Tetragonal PdGa2Br4Cl2 from first principles

PdGa2Br4Cl2 was derived from PdTl2Cl6 (Fm-3m; itself a constructed crystal) by replacing 66.7% of the Cl by Br in an ordered pattern, then replacing Tl by Ga.

GPAW relaxed the cell in PBEsol, with GPAW's PBE PAW data sets, plane waves to 550 eV, Gaussian smearing of 0.1 eV. That geometry also served for the hybrid HSE06 (VASP). A copy was also relaxed with the machine-learned potential PET-OMAD-S.

Computing times, on virtual CPUs of a shared Intel Xeon server
Method | k-points | One run
PBEsol (GPAW) | 5×5×5 | 3.6 min on 2 CPUs
r2SCAN (VASP) | 5×5×5 | not given
MVS (VASP) | 5×5×5 | not given
HSE06 (VASP) | 3×3×3 | not given
PET-OMAD-S | n/a | under 1 s on 1 CPU
PBEsol+DMFT (w2dynamics) | 6×6×6 | not given
One run is the wall time to compute the 9-atom cell from scratch, at fixed geometry with those k-points, plus any analysis of its bands, orbitals and charges, which differs between methods. DMFT's k-points and times are for primitive cells, which can have fewer atoms, and one run covers its bands and all the iterations of its loop.

A machine-learned potential finds that this structure, once disturbed, distorts and gains at least 32 meV per atom. The formation energy's elemental references include the Br2 molecule.

The crystal is tetragonal (I4/mmm). Its primitive cell in extended XYZ format, in Å:
9
Lattice="0 4.9961 4.9961 4.5871 0 4.9961 4.5871 4.9961 0" pbc="T T T"
Cl 2.302 4.996 4.996
Cl 6.873 4.996 4.996
Br 4.587 2.453 4.996
Br 4.587 7.539 4.996
Br 4.587 4.996 2.453
Br 4.587 4.996 7.539
Pd 0 0 0
Ga 2.294 2.498 2.498
Ga 6.881 7.494 7.494

Pd has 4 Br at 2.45 and 2 Cl at 2.30 Å.

At 0 K, PET-OMAD-S finds it unstable, with imaginary vibration at the zone centre (down to 57i cm⁻¹).

Property | PBEsol | HSE06 | PET-OMAD-S
Band gap (eV) | 0.27 | 0.94 | n/a
Formation energy (eV/atom) | −0.516 | n/a | −0.492
Volume per atom (Å³) | 25.44 | n/a | 25.35

The PBEsol gap is so narrow that the bands may be crossed or inverted. Dynamical mean-field theory (PBEsol+DMFT in w2dynamics; U = 5.2 eV and J = 0.7 eV on Pd d; a static U of 3 eV on Br p and 4 eV on Cl p) describes the paramagnet at 600 K. Such results depend on U and J, and a gap is typically 0.6 eV off. The paramagnet is an insulator, whose states are 3% Pd d just below the gap and 34% just above. It has a gap of about 0.2 eV and no large unscreened d moment.